Cubic InBSH4 from first principles

This crystal was derived from InBSeF4 (F-43m; itself a randomly generated crystal) by replacing Se by S, then replacing F by H.

How was it computed?
We optimised the atoms and lattice with plane-wave PBEsol in Quantum ESPRESSO, keeping the symmetry. For comparison we relaxed it with the machine-learned potential PET-MAD-S 1.6 and PBE (VASP).

Computing times, on virtual CPUs of a shared server
Method | k-points | One run
PBEsol (Quantum ESPRESSO) | 10×10×10 | 84 s on 1 CPU
PBE (VASP) | 10×10×10 | not given
r2SCAN (VASP) | 10×10×10 | not given
PET-MAD-S 1.6 | n/a | under 1 s on 1 CPU
One run is the wall time to compute the 7-atom cell from scratch, at fixed geometry with those k-points, plus any analysis of its bands, orbitals and charges, which differs between methods.

A machine-learned potential finds that this structure, once disturbed, distorts and gains at least 322 meV per atom. The density of states is a broadened average over interpolated bands, and can be 20% or more from the value at the Fermi level itself. The formation energy's elemental references include the S8 molecule.

Where are the atoms?
The crystal is cubic (F-43m). Its primitive cell in POSCAR format:
InBSH4
1.0
0 3.2378 3.2378
3.2378 0 3.2378
3.2378 3.2378 0
B H S In
1 4 1 1
Direct
0.25 0.25 0.25
0.5819 0.1394 0.1394
0.1394 0.1394 0.1394
0.1394 0.1394 0.5819
0.1394 0.5819 0.1394
0.5 0.5 0.5
0.75 0.75 0.75

What does the calculation predict?
Formation energy (eV/atom): PBEsol gives 0.159, PET-MAD-S 1.6 gives 0.151
Volume per atom (Å³): PBEsol gives 9.70, PET-MAD-S 1.6 gives 9.91, PBE gives 10.40
Bulk modulus (GPa): PET-MAD-S 1.6 gives 57
Density of states at E_F (states/eV per atom): PBEsol gives 0.11, PBE gives 0.13

It has no band gap in PBEsol, and the states at the Fermi level are mainly S p and H s.

What is known of its stability?
At 0 K, PET-MAD-S 1.6 finds no imaginary vibration in a supercell of 56 atoms. In PBEsol it is unstable against its elements.